Relaxed surfaces of Te3Ac2S2 (Cmmm)

Miller indices refer to the conventional cell with roughly a = 4.4 Å, b = 44.6 Å, c = 4.4 Å. A slab's termination, or an adsorbate's site, needn't be the most stable one. Unless it was free, the lattice is the bulk crystal's, which may come from another functional.

A (010) slab (4 Ac, 4 S and 6 Te atoms), relaxed in r2SCAN:
14
Lattice="4.3657 0 0 0 4.4011 0 0 0 34.1195" pbc="T T F"
Te 2.183 0 7.896
Te 0 2.201 7.893
Ac 2.183 2.201 10.604
S 0 0 11.306
S 2.183 2.201 13.685
Ac 0 0 14.229
Te 2.183 0 17.06
Te 0 2.201 17.06
Ac 0 0 19.891
S 2.183 2.201 20.435
S 0 0 22.813
Ac 2.183 2.201 23.516
Te 2.183 0 26.224
Te 0 2.201 26.226
